Relaxed structures: Pm-3m ScAl3(110) on P21/m TiS3(001)

3 cells of ScAl3(110) on 4 of TiS3(001), with [1-11] along [010]; the film is strained by −0.2% and −3.7% in the plane and +1.1% along its normal. The learned potential PET-MAD placed the film on the substrate, for up to three pairs of terminations. DFT then relaxed up to 6 Å on each side of the interface, with the rest of the substrate held and the rest of the film rigid, and the same atoms of each slab alone.

The interface (36 Al, 72 S, 12 Sc and 24 Ti atoms), relaxed in r2SCAN+rVV10:
144
Lattice="6.8057 0 0 0 9.9758 0 0 0 50.4" pbc="T T F"
S 0.845 1.92 7.541
S 4.248 1.92 7.541
S 0.856 4.876 7.537
S 4.258 4.876 7.537
S 0.845 6.908 7.541
S 4.248 6.908 7.541
S 0.856 9.864 7.537
S 4.258 9.864 7.537
Ti 2.552 0.905 9.037
Ti 5.955 0.905 9.037
Ti 2.552 5.892 9.037
Ti 5.955 5.892 9.037
S 2.553 3.399 9.937
S 5.955 3.399 9.937
S 2.553 8.387 9.937
S 5.955 8.387 9.937
S 0.852 0.9 10.801
S 4.254 0.9 10.801
S 0.852 5.888 10.801
S 4.254 5.888 10.801
Ti 0.851 3.394 11.697
Ti 4.253 3.394 11.697
Ti 0.851 8.382 11.697
Ti 4.253 8.382 11.697
S 2.552 2.369 13.185
S 5.955 2.369 13.185
S 2.552 4.398 13.213
S 5.955 4.398 13.213
S 2.552 7.357 13.185
S 5.955 7.357 13.185
S 2.552 9.386 13.213
S 5.955 9.386 13.213
S 0.851 1.03 16.247
S 4.253 1.03 16.247
S 0.851 6.018 16.247
S 4.253 6.018 16.247
S 0.851 3.06 16.274
S 4.253 3.06 16.274
S 0.851 8.047 16.274
S 4.253 8.047 16.274
Ti 2.552 2.034 17.763
Ti 5.955 2.034 17.763
Ti 2.552 7.022 17.763
Ti 5.955 7.022 17.763
S 2.552 4.532 18.66
S 5.955 4.532 18.66
S 2.552 9.519 18.66
S 5.955 9.519 18.66
S 0.851 2.034 19.536
S 4.253 2.034 19.536
S 0.851 7.022 19.536
S 4.253 7.022 19.536
Ti 0.851 4.531 20.433
Ti 4.253 4.531 20.433
Ti 0.851 9.519 20.433
Ti 4.253 9.519 20.433
S 2.552 0.547 21.949
S 5.955 0.547 21.949
S 2.552 3.506 21.922
S 5.955 3.506 21.922
S 2.552 5.535 21.949
S 5.955 5.535 21.949
S 2.552 8.494 21.922
S 5.955 8.494 21.922
S 0.851 2.167 24.984
S 4.253 2.167 24.984
S 0.851 4.196 25.011
S 4.253 4.196 25.011
S 0.851 7.155 24.984
S 4.253 7.155 24.984
S 0.851 9.184 25.011
S 4.253 9.184 25.011
Ti 2.552 3.171 26.5
Ti 5.955 3.171 26.5
Ti 2.552 8.159 26.5
Ti 5.955 8.159 26.5
S 2.523 0.677 27.387
S 5.934 0.672 27.389
S 2.552 5.674 27.412
S 5.971 5.657 27.41
S 4.23 8.151 28.242
S 0.852 3.153 28.274
S 0.862 8.144 28.257
S 4.248 3.214 28.368
Ti 4.23 0.579 29.114
Ti 0.827 0.584 29.154
Ti 0.873 5.669 29.171
Ti 4.256 5.778 29.161
S 5.962 6.747 30.525
S 5.874 9.321 30.554
S 2.53 1.632 30.662
S 5.885 1.573 30.699
S 2.627 6.709 30.703
S 2.486 9.5 30.703
S 0.811 4.177 31.065
S 4.527 4.016 31.91
Sc 4.487 6.534 32.605
Sc 0.158 0.125 32.705
Sc 2.312 3.301 32.804
Al 2.306 8.239 32.815
Al 4.741 1.802 32.93
Al 0.026 5.031 32.966
Al 4.611 9.145 34.132
Al 0.026 7.535 34.153
Al 2.367 0.873 34.302
Al 0.097 2.514 34.378
Al 4.562 4.197 34.435
Al 2.325 5.831 34.37
Al 0.054 0.008 35.717
Al 4.599 6.71 35.704
Sc 2.337 8.365 35.733
Sc 4.599 1.682 35.783
Al 2.332 3.353 35.783
Sc 0.046 5.029 35.78
Al 2.318 0.857 37.192
Al 0.071 2.512 37.198
Al 4.59 4.193 37.24
Al 2.343 5.856 37.183
Al 0.05 7.53 37.172
Al 4.612 9.162 37.179
Sc 0.062 0.029 38.686
Al 4.6 1.691 38.678
Sc 2.33 3.355 38.686
Al 0.063 5.016 38.678
Sc 4.599 6.68 38.686
Al 2.332 8.341 38.678
Al 2.315 0.865 40.162
Al 0.078 2.519 40.158
Al 4.583 4.19 40.162
Al 2.347 5.844 40.158
Al 0.046 7.516 40.162
Al 4.615 9.169 40.158
Sc 4.599 1.69 41.545
Sc 0.062 5.016 41.545
Sc 2.331 8.341 41.545
Al 0.063 0.028 41.776
Al 2.331 3.354 41.776
Al 4.6 6.679 41.776
Al 2.29 0.889 43.025
Al 0.105 2.494 43.026
Al 4.558 4.215 43.025
Al 2.373 5.819 43.026
Al 0.021 7.54 43.025
Al 4.642 9.145 43.026

The strained slab of Pm-3m ScAl3(110) alone (36 Al and 12 Sc atoms), relaxed in r2SCAN+rVV10:
48
Lattice="6.8057 0 0 0 9.9758 0 0 0 24" pbc="T T F"
Sc 6.782 0.06 6.908
Al 4.513 1.723 6.941
Sc 2.245 3.386 6.908
Al 6.782 5.048 6.941
Sc 4.513 6.71 6.908
Al 2.245 8.373 6.941
Al 2.249 0.89 8.352
Al 6.778 2.555 8.352
Al 4.517 4.216 8.352
Al 2.241 5.88 8.352
Al 6.786 7.541 8.352
Al 4.51 9.205 8.352
Al 6.783 0.059 9.836
Al 2.246 3.385 9.836
Al 4.514 6.71 9.836
Sc 4.514 1.722 9.895
Sc 6.783 5.048 9.895
Sc 2.245 8.373 9.895
Al 2.232 0.897 11.28
Al 6.797 2.547 11.28
Al 4.501 4.222 11.28
Al 2.26 5.872 11.28
Al 6.769 7.547 11.28
Al 4.528 9.197 11.279
Sc 6.783 0.059 12.768
Al 4.516 1.72 12.761
Sc 2.246 3.384 12.768
Al 6.785 5.046 12.761
Sc 4.515 6.71 12.768
Al 2.247 8.371 12.761
Al 2.23 0.895 14.244
Al 6.8 2.548 14.241
Al 4.499 4.22 14.244
Al 2.263 5.873 14.241
Al 6.767 7.545 14.244
Al 4.531 9.199 14.241
Sc 4.515 1.72 15.627
Sc 6.784 5.045 15.627
Sc 2.246 8.371 15.627
Al 6.784 0.058 15.858
Al 2.247 3.383 15.858
Al 4.516 6.708 15.858
Al 2.205 0.919 17.108
Al 0.02 2.524 17.108
Al 4.474 4.244 17.108
Al 2.289 5.849 17.108
Al 6.743 7.57 17.108
Al 4.557 9.174 17.108

The interface (36 Al, 72 S, 12 Sc and 24 Ti atoms), relaxed in r2SCAN+rVV10:
144
Lattice="6.8057 0 0 0 9.9758 0 0 0 50.4" pbc="T T F"
S 0.845 1.92 7.409
S 4.248 1.92 7.409
S 0.856 4.876 7.405
S 4.258 4.876 7.405
S 0.845 6.908 7.409
S 4.248 6.908 7.409
S 0.856 9.864 7.405
S 4.258 9.864 7.405
Ti 2.552 0.905 8.905
Ti 5.955 0.905 8.905
Ti 2.552 5.892 8.905
Ti 5.955 5.892 8.905
S 2.553 3.399 9.805
S 5.955 3.399 9.805
S 2.553 8.387 9.805
S 5.955 8.387 9.805
S 0.852 0.9 10.669
S 4.254 0.9 10.669
S 0.852 5.888 10.669
S 4.254 5.888 10.669
Ti 0.851 3.394 11.565
Ti 4.253 3.394 11.565
Ti 0.851 8.382 11.565
Ti 4.253 8.382 11.565
S 2.552 2.369 13.053
S 5.955 2.369 13.053
S 2.552 4.398 13.081
S 5.955 4.398 13.081
S 2.552 7.357 13.053
S 5.955 7.357 13.053
S 2.552 9.386 13.081
S 5.955 9.386 13.081
S 0.851 1.03 16.115
S 4.253 1.03 16.115
S 0.851 3.06 16.142
S 4.253 3.06 16.142
S 0.851 6.018 16.115
S 4.253 6.018 16.115
S 0.851 8.047 16.142
S 4.253 8.047 16.142
Ti 2.552 2.034 17.631
Ti 5.955 2.034 17.631
Ti 2.552 7.022 17.631
Ti 5.955 7.022 17.631
S 2.552 4.532 18.528
S 5.955 4.532 18.528
S 2.552 9.519 18.528
S 5.955 9.519 18.528
S 0.851 2.034 19.404
S 4.253 2.034 19.404
S 0.851 7.022 19.404
S 4.253 7.022 19.404
Ti 0.851 4.531 20.301
Ti 4.253 4.531 20.301
Ti 0.851 9.519 20.301
Ti 4.253 9.519 20.301
S 2.552 0.547 21.817
S 5.955 0.547 21.817
S 2.552 3.506 21.79
S 5.955 3.506 21.79
S 2.552 5.535 21.817
S 5.955 5.535 21.817
S 2.552 8.494 21.79
S 5.955 8.494 21.79
S 0.851 2.167 24.852
S 4.253 2.167 24.852
S 0.851 4.196 24.879
S 4.253 4.196 24.879
S 0.851 7.155 24.852
S 4.253 7.155 24.852
S 0.851 9.184 24.879
S 4.253 9.184 24.879
Ti 2.552 3.171 26.368
Ti 5.955 3.171 26.368
Ti 2.552 8.159 26.368
Ti 5.955 8.159 26.368
S 2.482 0.728 27.304
S 6.005 0.665 27.255
S 2.571 5.686 27.322
S 5.982 5.685 27.29
S 4.204 3.153 28.13
S 0.864 8.197 28.118
S 4.292 8.17 28.098
S 0.826 3.195 28.167
Ti 4.303 0.65 28.909
Ti 0.836 5.776 29.101
Ti 4.312 5.775 29.064
Ti 0.801 0.761 29.166
S 2.641 9.513 30.348
S 5.829 4.446 30.44
S 5.57 1.763 30.535
S 2.694 6.942 30.46
S 6.2 7.108 30.544
S 5.932 9.522 30.524
S 2.539 4.755 30.551
S 1.816 2.182 31.043
Al 2.789 0.655 32.455
Al 5.161 4.317 32.692
Al 0.374 7.271 32.715
Al 0.515 2.607 32.825
Al 2.722 5.727 32.751
Al 5.156 9.169 32.802
Al 0.547 0.023 34.035
Al 2.835 3.357 34.108
Al 5.015 6.642 34.085
Sc 5.071 1.701 34.245
Sc 2.77 8.312 34.252
Sc 0.535 4.997 34.416
Al 2.786 0.863 35.637
Al 0.551 2.484 35.709
Al 5.059 4.154 35.735
Al 2.813 5.837 35.717
Al 0.512 7.511 35.7
Al 5.057 9.181 35.687
Sc 0.539 0.017 37.134
Sc 5.07 6.672 37.146
Al 5.065 1.66 37.161
Sc 2.801 3.331 37.165
Al 0.535 5.006 37.209
Al 2.804 8.338 37.162
Al 2.797 0.848 38.647
Al 0.54 2.503 38.645
Al 5.066 4.174 38.647
Al 2.809 5.828 38.645
Al 0.529 7.499 38.647
Al 5.078 9.154 38.645
Sc 5.071 1.677 40.038
Sc 0.534 5.002 40.038
Sc 2.803 8.328 40.038
Al 0.533 0.013 40.117
Al 2.802 3.338 40.117
Al 5.071 6.664 40.117
Al 2.809 0.846 41.594
Al 0.525 2.509 41.596
Al 5.078 4.171 41.594
Al 2.794 5.835 41.596
Al 0.541 7.496 41.594
Al 5.062 9.16 41.596
Al 5.07 1.678 42.991
Al 0.533 5.003 42.991
Al 2.802 8.328 42.991
Sc 0.531 0.015 43.051
Sc 2.799 3.34 43.051
Sc 5.068 6.665 43.051

The strained slab of Pm-3m ScAl3(110) alone (36 Al and 12 Sc atoms), relaxed in r2SCAN+rVV10:
48
Lattice="6.8057 0 0 0 9.9758 0 0 0 24" pbc="T T F"
Al 2.766 0.881 6.884
Al 0.574 2.488 6.885
Al 5.035 4.207 6.884
Al 2.843 5.814 6.885
Al 0.497 7.532 6.884
Al 5.111 9.139 6.885
Al 0.536 0.022 8.136
Al 2.804 3.347 8.136
Al 5.073 6.673 8.137
Sc 5.073 1.685 8.365
Sc 0.536 5.01 8.365
Sc 2.805 8.335 8.365
Al 2.781 0.866 9.745
Al 0.56 2.504 9.745
Al 5.05 4.191 9.745
Al 2.828 5.829 9.745
Al 0.512 7.516 9.745
Al 5.097 9.154 9.745
Sc 0.536 0.022 11.239
Al 5.073 1.685 11.215
Sc 2.805 3.347 11.239
Al 0.536 5.01 11.215
Sc 5.074 6.672 11.239
Al 2.805 8.335 11.215
Al 2.799 0.857 12.705
Al 0.542 2.512 12.703
Al 5.068 4.182 12.705
Al 2.811 5.837 12.703
Al 0.531 7.508 12.705
Al 5.079 9.162 12.703
Sc 5.073 1.686 14.096
Sc 0.536 5.011 14.096
Sc 2.805 8.336 14.096
Al 0.535 0.022 14.175
Al 2.804 3.347 14.175
Al 5.072 6.673 14.175
Al 2.811 0.854 15.652
Al 0.527 2.518 15.654
Al 5.08 4.18 15.652
Al 2.796 5.843 15.654
Al 0.543 7.505 15.652
Al 5.064 9.169 15.654
Al 5.072 1.687 17.049
Al 0.535 5.012 17.049
Al 2.803 8.337 17.049
Sc 0.532 0.023 17.109
Sc 2.801 3.349 17.109
Sc 5.069 6.674 17.109
